Relaxed structures from a DFT study of an O vacancy holding one H in amorphous In-Ga-Zn oxide (In:Ga:Zn = 1:3:6)

They can include metastable forms and reference structures, such as a clean host or a free molecule. Learned potentials proposed many of the starting structures, and made any amorphous part.

A periodic cell (Ga21HIn7O83Zn42, charge +1), relaxed in r2SCAN:
154
Lattice="12.3828 0 0 0 12.3828 0 0 0 12.3828" pbc="T T T"
Zn 0.28 3.852 0.189
O 0.325 1.953 0.306
O 10.697 3.892 0.268
O 3.738 2.927 0.548
O 0.738 7.545 0.606
O 2.978 5.492 0.691
O 11.682 9.897 0.694
Ga 5.045 1.705 0.798
Zn 10.414 8.466 0.833
Ga 1.088 9.358 0.785
Ga 7.694 10.099 0.763
Zn 11.278 11.795 0.89
O 9.853 6.701 1.024
O 2.602 0.105 1.087
O 6.847 2.107 1.094
O 9.985 0.79 1.249
Zn 8.089 0.535 1.284
Ga 5.412 8.736 1.285
Zn 7.478 3.918 1.373
Zn 4.667 6.067 1.356
Ga 1.235 1.223 1.683
O 7.21 8.397 1.758
Zn 2.432 4.149 2.018
O 0.35 4.883 1.991
Zn 8.195 6.514 2.05
Zn 10.802 4.272 2.17
O 6.253 5.281 2.166
Ga 0.413 6.703 2.212
O 7.779 11.218 2.21
O 1.971 9.765 2.281
O 12.372 0.063 2.444
O 4.76 1.154 2.548
O 4.813 10.165 2.47
Zn 3.759 11.747 2.533
O 8.904 4.402 2.64
O 4.689 7.569 2.634
O 1.829 2.504 2.928
O 11.459 7.659 3.145
Zn 10.617 0.896 3.181
Zn 6.569 1.472 3.34
Zn 3.253 8.718 3.364
Zn 1.087 11.153 3.384
O 1.723 7.108 3.476
Zn 6.421 10.715 3.486
O 3.657 4.424 3.621
O 8.518 1.533 3.658
O 11.005 2.883 3.672
Zn 3.674 2.29 3.779
Ga 5.464 4.834 3.773
Zn 6.421 7.738 3.778
O 8.306 6.998 3.98
Ga 9.176 3.212 4.06
O 2.634 12.09 4.087
O 6.05 3.161 4.287
Ga 10.087 7.354 4.326
Zn 0.457 2.965 4.379
Zn 2.31 5.613 4.509
Zn 0.523 8.333 4.467
O 10.209 12.017 4.614
O 6.472 12.332 4.601
O 0.273 10.176 4.774
H 6.851 3.326 4.879
O 6.558 9.325 4.886
O 5.98 6.061 5.048
Zn 8.375 12.341 5.042
O 3.198 9.114 5.262
Ga 10.98 10.568 5.304
O 10.25 5.856 5.387
O 9.993 8.926 5.375
O 8.241 3.723 5.529
Ga 2.27 0.61 5.596
O 0.636 1.424 5.566
O 1.083 4.444 5.585
O 3.82 1.692 5.659
In 8.038 5.807 5.893
Zn 4.945 9.489 5.949
Zn 5.376 0.399 6.071
Zn 8.146 9.318 6.051
O 2.918 6.259 6.244
O 0.276 7.685 6.328
Zn 4.819 6.204 6.592
In 11.863 5.602 6.699
O 8.389 11.207 6.726
In 2.294 8.151 6.87
Zn 5.101 2.673 7
O 7.818 7.646 7.123
O 5.195 11.126 7.101
Zn 12.274 2.099 7.168
Zn 7.62 2.764 7.212
Ga 2.36 4.621 7.191
Zn 11.047 8.539 7.224
O 11.254 10.502 7.175
O 4.279 4.403 7.437
O 4.839 8.033 7.395
O 2.26 12.299 7.372
Zn 0.606 11.169 7.702
O 11.333 3.695 7.782
O 7.409 4.913 7.809
Zn 9.955 12.07 7.856
O 9.135 1.689 7.963
O 10.57 6.805 8.024
Zn 6.98 11.15 8.048
O 1.684 2.965 8.085
O 1.116 5.629 8.185
Zn 3.659 11.03 8.212
O 11.936 0.455 8.328
Ga 6.439 8.014 8.333
O 2.065 9.73 8.278
Ga 2.498 1.407 8.542
O 4.289 1.481 8.596
Zn 8.835 5.981 8.707
Ga 10.063 2.842 9.042
Zn 5.733 4.65 8.961
O 7.052 9.52 9.21
In 0.342 4.218 9.489
O 9.277 11.324 9.537
O 5.994 6.742 9.625
O 6.609 12.354 9.628
Zn 11.448 7.244 9.676
O 9.39 4.389 9.826
O 11.11 9.069 9.775
Ga 5.504 1.459 9.921
O 6.298 3.046 10.011
O 1.785 0.781 10.126
Ga 12.298 0.852 10.123
Zn 2.611 9.279 10.125
In 8.984 9.289 10.117
O 11.585 2.55 10.192
O 4.051 10.843 10.214
O 4.332 4.948 10.442
O 8.791 7.125 10.399
Ga 8.402 0.178 10.506
O 2.774 7.457 10.564
Ga 4.439 6.771 10.68
O 11.927 5.86 10.798
O 9.072 1.829 10.853
Zn 7.923 3.434 10.879
Zn 11.875 10.266 10.983
Ga 5.813 11.277 11.094
O 1.581 4.319 11.193
O 11.595 12.1 11.321
Zn 7.115 6.677 11.38
O 1.551 10.171 11.522
In 2.776 12 11.521
O 4.872 0.631 11.594
In 9.904 5.545 11.645
Zn 1.453 6.383 11.597
Ga 3.345 4.187 11.72
O 7.533 11.85 11.97
O 7.811 4.967 12.105
Zn 10.608 1.988 12.216
O 9.113 9.503 12.183
O 5.369 7.214 12.254
O 5.95 9.891 12.277

A periodic cell (Ga21HIn7O83Zn42, charge +1), relaxed in HSE06:
154
Lattice="12.3828 0 0 0 12.3828 0 0 0 12.3828" pbc="T T T"
Zn 0.274 3.848 0.175
O 0.326 1.952 0.308
O 10.694 3.889 0.266
O 3.741 2.936 0.543
O 0.744 7.543 0.611
O 2.986 5.494 0.684
O 11.681 9.894 0.698
Ga 5.039 1.713 0.805
Zn 10.394 8.474 0.818
Ga 1.083 9.353 0.785
Ga 7.687 10.105 0.763
Zn 11.295 11.805 0.891
O 9.837 6.708 0.997
O 2.597 0.109 1.076
O 6.837 2.104 1.121
Zn 8.098 0.534 1.283
O 9.99 0.79 1.255
Zn 4.672 6.089 1.344
Ga 5.418 8.75 1.287
Zn 7.472 3.92 1.371
Ga 1.238 1.228 1.683
O 7.209 8.408 1.762
Zn 2.445 4.152 2.018
O 0.359 4.878 1.978
Zn 8.208 6.507 2.055
Zn 10.81 4.25 2.167
O 6.247 5.284 2.164
Ga 0.42 6.691 2.209
O 7.78 11.217 2.205
O 1.967 9.766 2.272
O 12.38 0.071 2.442
O 4.748 1.159 2.547
O 4.811 10.179 2.456
Zn 3.747 11.757 2.538
O 8.909 4.397 2.633
O 4.689 7.585 2.621
O 1.83 2.505 2.926
O 11.449 7.612 3.148
Zn 10.614 0.896 3.186
Zn 6.563 1.476 3.347
Zn 3.251 8.727 3.358
Zn 1.083 11.15 3.384
O 1.718 7.102 3.474
Zn 6.418 10.716 3.478
O 3.656 4.436 3.623
O 8.52 1.538 3.663
O 11.003 2.887 3.68
Zn 3.673 2.296 3.782
Ga 5.463 4.839 3.766
Zn 6.426 7.74 3.771
O 8.309 6.985 3.981
Ga 9.172 3.214 4.054
O 2.622 12.085 4.097
O 6.053 3.172 4.279
Ga 10.084 7.337 4.337
Zn 0.462 2.965 4.385
Zn 2.312 5.623 4.527
Zn 0.497 8.314 4.453
O 10.208 12.007 4.613
O 6.473 12.332 4.595
O 0.25 10.157 4.746
H 6.846 3.334 4.871
O 6.557 9.325 4.877
O 5.975 6.057 5.043
Zn 8.375 12.342 5.042
O 3.212 9.11 5.261
Ga 10.974 10.563 5.3
O 10.246 5.857 5.411
O 9.996 8.918 5.366
O 8.236 3.73 5.516
Ga 2.277 0.615 5.601
O 0.651 1.438 5.579
O 1.082 4.453 5.599
O 3.823 1.685 5.655
In 8.028 5.799 5.891
Zn 8.145 9.309 6.037
Zn 4.957 9.489 5.963
Zn 5.415 0.41 6.089
O 2.905 6.276 6.265
O 0.282 7.678 6.322
Zn 4.808 6.214 6.583
In 11.861 5.599 6.708
O 8.388 11.198 6.724
In 2.284 8.172 6.845
Zn 5.067 2.687 7.002
O 7.825 7.629 7.103
O 5.203 11.13 7.111
Zn 12.286 2.097 7.186
Zn 7.626 2.748 7.196
Ga 2.347 4.633 7.203
Zn 11.05 8.529 7.198
O 11.263 10.498 7.164
O 4.26 4.418 7.444
O 4.867 8.03 7.393
O 2.261 12.308 7.377
Zn 0.608 11.175 7.704
O 11.341 3.7 7.787
O 7.414 4.916 7.801
Zn 9.951 12.057 7.862
O 9.153 1.693 7.96
O 10.579 6.805 8.02
O 1.684 2.968 8.102
Zn 6.988 11.134 8.065
O 1.099 5.623 8.192
Zn 3.665 11.046 8.22
O 11.943 0.451 8.339
Ga 6.46 7.99 8.323
O 2.078 9.724 8.268
Ga 2.488 1.408 8.554
O 4.273 1.48 8.613
Zn 8.845 5.971 8.705
Ga 10.074 2.845 9.035
Zn 5.733 4.648 8.962
O 7.086 9.487 9.19
In 0.337 4.224 9.495
O 9.256 11.32 9.538
O 5.997 6.735 9.621
O 6.6 12.347 9.644
Zn 11.423 7.241 9.681
O 9.398 4.381 9.826
O 11.096 9.068 9.801
Ga 5.502 1.456 9.918
O 6.297 3.037 10.001
O 1.78 0.771 10.133
Ga 12.298 0.855 10.13
Zn 2.614 9.282 10.124
In 8.985 9.285 10.121
O 11.592 2.552 10.184
O 4.042 10.859 10.231
O 8.805 7.118 10.396
Ga 8.397 0.174 10.512
O 4.341 4.951 10.458
O 2.791 7.462 10.566
Ga 4.45 6.77 10.682
O 11.919 5.857 10.8
O 9.072 1.818 10.854
Zn 7.926 3.426 10.859
Zn 11.872 10.266 11.001
Ga 5.802 11.307 11.124
O 1.581 4.326 11.188
O 11.59 12.104 11.319
Zn 7.123 6.663 11.368
O 1.551 10.168 11.526
In 2.765 11.997 11.523
O 4.871 0.644 11.601
In 9.902 5.532 11.645
Zn 1.463 6.39 11.595
Ga 3.34 4.193 11.719
O 7.527 11.862 11.976
O 7.816 4.952 12.095
Zn 10.603 1.985 12.217
O 5.381 7.227 12.244
O 9.096 9.511 12.175
O 5.951 9.902 12.276

A periodic cell (Ga21HIn7O83Zn42, charge +1), relaxed in r2SCAN:
154
Lattice="12.3828 0 0 0 12.3828 0 0 0 12.3828" pbc="T T T"
Zn 0.272 3.87 0.14
O 10.685 3.866 0.24
O 0.351 1.978 0.319
O 3.775 2.906 0.53
O 2.975 5.484 0.616
O 0.731 7.538 0.571
O 6.927 2.189 0.734
O 11.687 9.892 0.665
Ga 5.124 1.721 0.759
Ga 1.089 9.348 0.753
Ga 7.692 10.133 0.811
Zn 10.417 8.459 0.855
Zn 11.29 11.78 0.877
O 9.861 6.679 0.996
O 2.622 0.108 1.061
O 9.988 0.761 1.246
Ga 5.416 8.716 1.306
Zn 8.067 0.626 1.444
Zn 7.438 3.928 1.408
Zn 4.634 6.037 1.399
Ga 1.279 1.237 1.678
O 7.212 8.392 1.794
Zn 2.392 4.192 2.003
O 0.337 4.909 1.961
Zn 10.799 4.272 2.133
Zn 8.218 6.515 2.051
O 6.229 5.247 2.209
Ga 0.37 6.735 2.191
O 1.971 9.762 2.244
O 7.752 11.248 2.268
O 0.017 0.071 2.415
O 4.878 1.138 2.491
O 4.805 10.165 2.488
Zn 3.797 11.781 2.498
O 8.903 4.431 2.608
O 4.667 7.571 2.629
O 1.885 2.515 2.929
O 11.41 7.733 3.079
Zn 10.687 0.887 3.159
Zn 1.101 11.139 3.341
Zn 3.248 8.749 3.357
O 8.386 1.571 3.511
O 3.582 4.637 3.525
O 1.655 7.174 3.462
Zn 6.372 10.761 3.527
Zn 6.459 1.564 3.632
O 10.993 2.854 3.609
Zn 3.747 2.35 3.772
Ga 5.426 4.816 3.813
Zn 6.427 7.743 3.771
Ga 9.147 3.196 3.987
O 8.309 7.002 3.977
O 2.635 12.093 4.03
Zn 0.456 2.974 4.346
Ga 10.081 7.399 4.306
O 5.605 3.116 4.427
Zn 2.258 5.69 4.492
Zn 0.477 8.387 4.453
O 10.165 12.074 4.613
O 6.426 12.334 4.744
O 0.234 10.233 4.752
O 6.542 9.33 4.888
O 5.997 6.075 5.037
Zn 8.332 12.286 5.035
O 3.178 9.129 5.262
Ga 10.946 10.616 5.31
O 10.284 5.918 5.362
O 9.977 8.965 5.355
Ga 2.231 0.592 5.54
O 0.599 1.421 5.524
O 8.458 3.745 5.542
O 1.07 4.455 5.555
O 3.765 1.655 5.683
In 8.055 5.786 5.863
Zn 8.128 9.299 6.049
Zn 4.929 9.494 5.95
Zn 5.278 0.404 6.234
O 2.892 6.29 6.236
O 0.249 7.712 6.313
Zn 5.272 2.904 6.475
Zn 4.796 6.279 6.527
In 11.856 5.605 6.686
O 8.4 11.176 6.747
In 2.257 8.173 6.866
Zn 7.726 2.652 6.952
Zn 12.249 2.087 7.137
Ga 2.361 4.616 7.137
O 7.818 7.637 7.116
Zn 11.009 8.531 7.213
O 11.235 10.501 7.175
O 5.192 11.078 7.154
O 4.306 4.414 7.333
O 2.224 12.264 7.317
O 4.841 8.049 7.398
Zn 0.592 11.16 7.689
O 11.328 3.685 7.78
O 7.387 4.915 7.778
O 9.153 1.658 7.94
Zn 9.943 12.054 7.891
O 1.713 2.96 8.04
O 10.559 6.787 8.027
Zn 6.989 11.099 8.059
O 1.118 5.617 8.153
Zn 3.632 11.026 8.233
O 11.93 0.452 8.31
Ga 6.443 8.008 8.328
O 2.052 9.72 8.301
O 4.318 1.269 8.519
Ga 2.53 1.393 8.45
Zn 8.822 5.939 8.703
Zn 5.691 4.759 8.825
H 6.949 2.699 8.988
Ga 10.049 2.823 9.048
O 7.057 9.49 9.247
In 0.354 4.194 9.45
O 5.982 6.728 9.611
O 9.313 11.288 9.591
O 6.648 12.294 9.647
Zn 11.464 7.217 9.669
O 6.435 2.889 9.807
O 9.321 4.333 9.84
O 11.11 9.039 9.785
Ga 5.435 1.3 9.888
O 1.82 0.791 10.069
Ga 12.332 0.856 10.089
Zn 2.645 9.228 10.131
O 11.592 2.541 10.185
In 8.99 9.252 10.156
O 4.063 10.806 10.236
O 4.441 4.847 10.444
O 8.783 7.096 10.397
O 2.799 7.391 10.533
Ga 8.422 0.109 10.586
Ga 4.456 6.698 10.705
O 9.1 1.773 10.833
O 11.93 5.818 10.783
Zn 11.883 10.267 10.954
Zn 7.949 3.318 11.099
O 1.603 4.285 11.141
Ga 5.823 11.212 11.106
O 11.67 12.107 11.316
Zn 7.112 6.661 11.379
O 1.563 10.148 11.491
In 2.759 11.992 11.494
O 4.87 0.618 11.568
In 9.891 5.522 11.618
Zn 1.47 6.354 11.595
Ga 3.353 4.141 11.694
O 7.504 11.826 12.027
O 7.784 4.954 12.107
Zn 10.652 1.949 12.218
O 9.095 9.492 12.224
O 5.379 7.161 12.268
O 5.954 9.851 12.304

A periodic cell (Ga21HIn7O83Zn42, charge +1), relaxed in HSE06:
154
Lattice="12.3828 0 0 0 12.3828 0 0 0 12.3828" pbc="T T T"
Zn 0.26 3.864 0.123
O 10.677 3.866 0.234
O 0.343 1.977 0.323
O 3.781 2.913 0.514
O 2.982 5.487 0.608
O 0.732 7.54 0.579
O 11.686 9.893 0.681
Ga 5.116 1.726 0.774
O 6.912 2.175 0.788
Zn 10.405 8.462 0.847
Ga 1.085 9.347 0.757
Ga 7.696 10.13 0.813
Zn 11.303 11.793 0.886
O 9.844 6.682 0.971
O 2.612 0.115 1.051
O 9.99 0.765 1.263
Ga 5.427 8.726 1.307
Zn 8.072 0.615 1.445
Zn 7.44 3.93 1.387
Zn 4.639 6.057 1.389
Ga 1.278 1.246 1.677
O 7.215 8.396 1.798
O 0.341 4.905 1.947
Zn 2.4 4.202 2.006
Zn 10.803 4.248 2.128
Zn 8.231 6.504 2.06
O 6.228 5.245 2.198
Ga 0.373 6.724 2.188
O 1.971 9.77 2.238
O 7.764 11.237 2.267
O 0.024 0.083 2.419
O 4.863 1.134 2.495
O 4.807 10.177 2.466
Zn 3.78 11.783 2.501
O 8.905 4.419 2.601
O 4.67 7.585 2.618
O 1.888 2.519 2.925
O 11.399 7.689 3.083
Zn 10.686 0.891 3.171
Zn 3.25 8.758 3.349
Zn 1.098 11.142 3.345
O 8.387 1.576 3.543
O 3.58 4.663 3.52
O 1.648 7.171 3.458
Zn 6.373 10.755 3.515
Zn 6.455 1.562 3.638
O 10.992 2.861 3.621
Zn 3.747 2.337 3.77
Ga 5.421 4.819 3.795
Zn 6.434 7.741 3.766
Ga 9.145 3.203 3.99
O 8.313 6.985 3.981
O 2.626 12.095 4.042
Ga 10.078 7.38 4.319
Zn 0.463 2.979 4.352
O 5.593 3.123 4.409
Zn 0.452 8.371 4.439
Zn 2.266 5.707 4.509
O 10.17 12.063 4.614
O 0.217 10.215 4.728
O 6.429 12.325 4.732
O 6.542 9.328 4.878
O 5.994 6.065 5.026
Zn 8.335 12.285 5.034
O 9.983 8.957 5.347
O 3.199 9.127 5.257
Ga 10.946 10.608 5.306
O 10.284 5.917 5.388
Ga 2.242 0.6 5.55
O 0.62 1.44 5.536
O 8.457 3.753 5.543
O 1.075 4.467 5.567
O 3.782 1.642 5.682
In 8.04 5.778 5.866
Zn 8.129 9.294 6.034
Zn 4.944 9.499 5.966
Zn 5.313 0.404 6.24
O 2.879 6.312 6.257
O 0.26 7.709 6.307
Zn 5.256 2.926 6.453
Zn 4.786 6.292 6.506
In 11.86 5.605 6.693
O 8.399 11.168 6.744
In 2.253 8.202 6.84
Zn 7.741 2.607 6.926
Ga 2.352 4.629 7.145
O 7.832 7.624 7.093
Zn 12.263 2.079 7.154
Zn 11.013 8.522 7.186
O 11.247 10.496 7.165
O 5.205 11.082 7.166
O 4.289 4.426 7.327
O 2.219 12.277 7.322
O 4.874 8.045 7.39
Zn 0.597 11.163 7.692
O 11.344 3.688 7.779
O 7.371 4.946 7.782
O 9.183 1.656 7.929
Zn 9.943 12.038 7.897
O 10.571 6.79 8.024
O 1.721 2.965 8.06
Zn 7.001 11.083 8.079
O 1.105 5.609 8.159
O 11.939 0.447 8.325
Ga 6.468 7.984 8.315
O 2.073 9.723 8.29
Zn 3.651 11.069 8.255
Ga 2.513 1.392 8.471
O 4.288 1.204 8.564
Zn 8.829 5.942 8.699
Zn 5.671 4.779 8.817
H 6.871 2.708 8.946
Ga 10.069 2.828 9.024
O 7.101 9.455 9.22
In 0.353 4.2 9.456
O 5.978 6.734 9.612
O 9.293 11.284 9.593
Zn 11.449 7.217 9.67
O 6.641 12.279 9.673
O 6.41 2.875 9.793
O 9.336 4.329 9.822
O 11.1 9.038 9.818
Ga 5.432 1.283 9.899
O 1.806 0.78 10.084
Ga 12.323 0.858 10.102
Zn 2.639 9.239 10.128
O 11.596 2.545 10.171
In 8.994 9.248 10.161
O 4.056 10.819 10.265
O 4.432 4.863 10.445
O 8.796 7.088 10.396
O 2.808 7.407 10.543
Ga 8.418 0.103 10.596
Ga 4.458 6.709 10.71
O 9.092 1.766 10.836
O 11.922 5.815 10.783
Zn 7.96 3.331 11.027
Zn 11.872 10.268 10.984
O 1.601 4.291 11.14
Ga 5.814 11.24 11.15
O 11.644 12.114 11.318
Zn 7.115 6.649 11.365
O 1.556 10.15 11.498
In 2.747 11.988 11.499
O 4.875 0.62 11.586
In 9.891 5.515 11.615
Zn 1.479 6.363 11.598
Ga 3.349 4.15 11.69
O 7.507 11.831 12.04
O 7.788 4.934 12.079
Zn 10.633 1.947 12.223
O 9.089 9.495 12.218
O 5.388 7.171 12.262
O 5.968 9.85 12.3

A periodic cell (Ga21HIn7O83Zn42, charge +1), relaxed in r2SCAN:
154
Lattice="12.3828 0 0 0 12.3828 0 0 0 12.3828" pbc="T T T"
Zn 0.305 3.907 0.14
O 0.347 2.011 0.348
O 10.725 3.893 0.267
O 3.79 2.91 0.621
O 2.944 5.489 0.597
O 0.77 7.559 0.597
Ga 5.141 1.699 0.729
O 11.737 9.898 0.706
O 6.927 2.19 0.773
Ga 1.142 9.359 0.77
Ga 7.715 10.161 0.808
Zn 10.437 8.485 0.867
Zn 11.268 11.769 0.874
O 2.607 0.131 1.026
O 9.899 6.703 1.016
O 9.989 0.76 1.262
Ga 5.453 8.711 1.255
Zn 7.423 3.949 1.372
Zn 8.061 0.644 1.457
Zn 4.574 6.046 1.457
Ga 1.265 1.241 1.68
O 7.252 8.401 1.733
Zn 2.426 4.171 2.025
O 0.344 4.931 1.99
Zn 8.216 6.524 2.026
Zn 10.81 4.313 2.156
O 6.232 5.248 2.214
Ga 0.373 6.756 2.211
O 2.087 9.848 2.215
O 7.799 11.253 2.283
O 0.005 0.076 2.412
O 4.927 0.979 2.427
Zn 3.719 11.621 2.369
O 4.878 10.156 2.471
O 8.903 4.454 2.586
O 4.703 7.614 2.619
O 1.885 2.512 2.948
O 11.409 7.736 3.124
Zn 10.69 0.895 3.162
Zn 1.077 11.133 3.304
O 3.587 4.969 3.357
Zn 3.252 8.706 3.382
O 8.334 1.567 3.499
O 1.654 7.284 3.458
Zn 6.404 10.781 3.519
Zn 6.418 1.583 3.637
Zn 3.652 1.908 3.645
O 10.939 2.851 3.617
Zn 6.409 7.753 3.744
Ga 5.374 4.811 3.791
Ga 9.092 3.198 3.942
O 8.284 7.047 3.943
O 2.596 12.209 3.936
Zn 0.404 3.038 4.347
Ga 10.05 7.425 4.316
O 5.368 3.065 4.369
Zn 2.218 5.745 4.468
Zn 0.452 8.411 4.501
O 10.179 12.11 4.638
O 0.248 10.278 4.758
O 6.444 12.365 4.785
O 6.554 9.34 4.881
O 5.964 6.056 5.038
Zn 8.345 12.305 5.043
O 3.18 9.135 5.29
Ga 10.951 10.639 5.32
O 8.24 3.74 5.431
O 0.79 4.649 5.382
O 10.173 5.962 5.419
O 9.978 8.995 5.365
O 0.585 1.479 5.541
Ga 2.124 0.515 5.551
O 3.803 1.388 5.657
H 2.91 3.674 5.742
In 8.002 5.842 5.815
Zn 4.958 9.359 5.965
Zn 5.09 0.072 6.107
Zn 8.128 9.319 6.062
Zn 4.526 3.129 6.178
O 2.913 6.266 6.222
O 0.248 7.748 6.343
Zn 4.817 6.225 6.61
In 11.793 5.632 6.694
O 8.413 11.201 6.762
In 2.273 8.127 6.897
Ga 2.285 4.559 6.97
O 7.799 7.646 7.105
Zn 12.239 2.087 7.193
Zn 8.341 3.147 7.227
Zn 11.026 8.566 7.247
O 11.246 10.521 7.182
O 5.218 10.936 7.207
O 2.22 12.222 7.321
O 4.545 4.483 7.503
O 4.844 8.007 7.453
O 11.309 3.688 7.826
O 7.619 4.894 7.761
Zn 0.603 11.122 7.764
Zn 9.983 12.043 7.915
O 9.254 1.692 8.001
O 1.702 2.911 8.046
O 1.134 5.573 8.068
O 10.607 6.84 8.076
Zn 7.027 11.074 8.099
O 2.052 9.686 8.332
Zn 3.639 10.968 8.262
O 11.949 0.438 8.355
O 4.392 1.242 8.427
Ga 2.597 1.377 8.435
Ga 6.463 7.98 8.367
Zn 8.923 5.986 8.745
Zn 5.854 4.583 8.94
Ga 10.119 2.78 9.244
O 7.11 9.463 9.258
In 0.423 4.207 9.438
O 6.06 6.662 9.625
O 9.334 11.319 9.612
O 6.683 12.305 9.638
Zn 11.52 7.251 9.729
Ga 5.545 1.415 9.795
O 6.499 2.918 9.764
O 11.153 9.071 9.794
O 9.398 4.364 9.885
O 1.883 0.78 10.05
Ga 0.018 0.859 10.122
O 11.7 2.551 10.245
Zn 2.701 9.196 10.162
In 9.029 9.28 10.183
O 4.09 10.787 10.237
O 8.834 7.129 10.434
O 4.506 4.813 10.538
O 2.845 7.356 10.51
Ga 8.438 0.16 10.589
Ga 4.502 6.646 10.701
O 9.172 1.812 10.848
O 12.002 5.83 10.798
Zn 7.888 3.365 10.989
Zn 11.95 10.267 10.978
O 1.644 4.234 11.135
Ga 5.843 11.29 11.111
O 11.75 12.103 11.345
Zn 7.138 6.675 11.405
O 4.883 0.655 11.504
O 1.613 10.137 11.501
In 2.81 11.992 11.472
In 9.926 5.535 11.648
Zn 1.536 6.348 11.634
Ga 3.379 4.113 11.734
O 7.529 11.887 12.04
O 7.825 4.973 12.104
O 9.159 9.571 12.241
Zn 10.677 1.978 12.287
O 5.382 7.175 12.279
O 5.989 9.899 12.283

A periodic cell (Ga21HIn7O83Zn42, charge +1), relaxed in HSE06:
154
Lattice="12.3828 0 0 0 12.3828 0 0 0 12.3828" pbc="T T T"
Zn 0.284 3.886 0.127
O 0.335 1.988 0.32
O 10.703 3.881 0.254
O 3.793 2.896 0.591
O 2.967 5.483 0.606
O 0.792 7.554 0.624
Ga 5.137 1.696 0.736
O 11.75 9.886 0.724
O 6.915 2.178 0.801
Ga 1.152 9.351 0.786
Ga 7.73 10.155 0.807
Zn 10.443 8.476 0.859
Zn 11.282 11.769 0.874
O 2.6 0.122 1.023
O 9.896 6.697 0.978
Ga 5.471 8.721 1.249
O 9.986 0.747 1.264
Zn 7.417 3.951 1.344
Zn 4.599 6.066 1.424
Zn 8.062 0.635 1.469
Ga 1.259 1.244 1.657
O 7.261 8.395 1.734
O 0.347 4.923 1.943
Zn 8.253 6.511 2.028
Zn 2.416 4.21 2.06
Zn 10.809 4.295 2.142
O 6.21 5.228 2.197
Ga 0.395 6.732 2.23
O 2.099 9.855 2.221
O 7.811 11.237 2.281
O 0.015 0.078 2.405
O 4.913 0.973 2.428
O 4.899 10.168 2.431
Zn 3.701 11.602 2.374
O 8.894 4.452 2.569
O 4.716 7.621 2.602
O 1.873 2.509 2.92
O 11.403 7.682 3.128
Zn 10.687 0.877 3.157
Zn 1.085 11.144 3.313
O 3.553 4.97 3.425
Zn 3.24 8.666 3.376
O 8.304 1.568 3.507
O 1.664 7.275 3.472
Zn 6.404 10.786 3.507
Zn 3.616 1.871 3.618
O 10.905 2.829 3.582
Zn 6.389 1.588 3.651
Zn 6.437 7.77 3.716
Ga 5.351 4.828 3.768
Ga 9.075 3.192 3.919
O 8.295 7.034 3.937
O 2.596 12.224 3.961
Zn 0.369 3.049 4.324
Ga 10.054 7.402 4.333
O 5.354 3.089 4.364
Zn 0.427 8.391 4.484
Zn 2.171 5.722 4.557
O 10.172 12.096 4.633
O 0.228 10.259 4.726
O 6.43 12.365 4.785
O 6.564 9.342 4.869
O 5.975 6.043 5.028
Zn 8.338 12.31 5.047
O 0.606 4.745 5.164
O 3.216 9.144 5.277
Ga 10.949 10.634 5.315
O 8.254 3.748 5.416
O 9.988 8.987 5.358
O 10.15 5.984 5.477
Ga 2.119 0.551 5.565
O 0.596 1.526 5.555
O 3.789 1.42 5.664
In 8.004 5.834 5.807
H 2.736 3.745 5.854
Zn 8.136 9.309 6.049
Zn 4.983 9.39 5.977
Zn 5.085 0.101 6.11
Zn 4.439 3.195 6.092
O 2.912 6.309 6.284
O 0.273 7.75 6.338
Zn 4.829 6.3 6.559
In 11.84 5.609 6.668
O 8.414 11.195 6.756
In 2.27 8.189 6.862
O 7.816 7.629 7.096
Zn 12.279 2.105 7.223
Zn 8.348 3.155 7.206
Ga 2.508 4.627 7.234
Zn 11.037 8.544 7.211
O 11.261 10.515 7.17
O 5.226 10.964 7.208
O 2.211 12.244 7.321
O 4.491 4.512 7.509
O 4.892 8.033 7.452
O 11.343 3.698 7.838
O 7.601 4.89 7.752
Zn 0.605 11.136 7.77
Zn 9.99 12.03 7.914
O 9.269 1.709 7.983
O 1.157 5.559 8.098
O 10.649 6.819 8.06
Zn 7.04 11.068 8.111
O 1.758 2.929 8.152
O 2.077 9.705 8.325
Zn 3.666 11.013 8.291
O 11.96 0.445 8.369
Ga 6.497 7.969 8.367
O 4.369 1.161 8.481
Ga 2.584 1.359 8.483
Zn 8.95 5.978 8.714
Zn 5.848 4.595 8.944
Ga 10.133 2.771 9.232
O 7.149 9.443 9.246
In 0.404 4.216 9.461
O 6.052 6.654 9.614
O 9.317 11.31 9.6
Zn 11.515 7.245 9.717
O 6.688 12.297 9.657
Ga 5.544 1.393 9.813
O 6.457 2.916 9.765
O 11.152 9.065 9.822
O 9.402 4.353 9.862
O 1.866 0.724 10.076
Ga 0.01 0.85 10.146
O 11.7 2.543 10.238
Zn 2.696 9.201 10.156
In 9.044 9.274 10.188
O 4.098 10.782 10.263
O 8.844 7.119 10.41
O 4.464 4.825 10.514
O 2.851 7.367 10.523
Ga 8.447 0.145 10.594
Ga 4.5 6.652 10.699
O 9.165 1.803 10.831
O 11.984 5.829 10.803
Zn 7.893 3.363 10.938
Zn 11.959 10.251 11.01
O 1.634 4.259 11.149
Ga 5.854 11.295 11.134
O 11.7 12.09 11.335
Zn 7.148 6.666 11.378
O 4.894 0.638 11.522
O 1.618 10.129 11.518
In 2.821 11.971 11.487
In 9.921 5.519 11.631
Zn 1.543 6.351 11.649
Ga 3.371 4.117 11.738
O 7.542 11.881 12.045
O 7.823 4.958 12.072
O 9.165 9.562 12.236
Zn 10.652 1.968 12.288
O 5.397 7.183 12.257
O 6.022 9.883 12.266
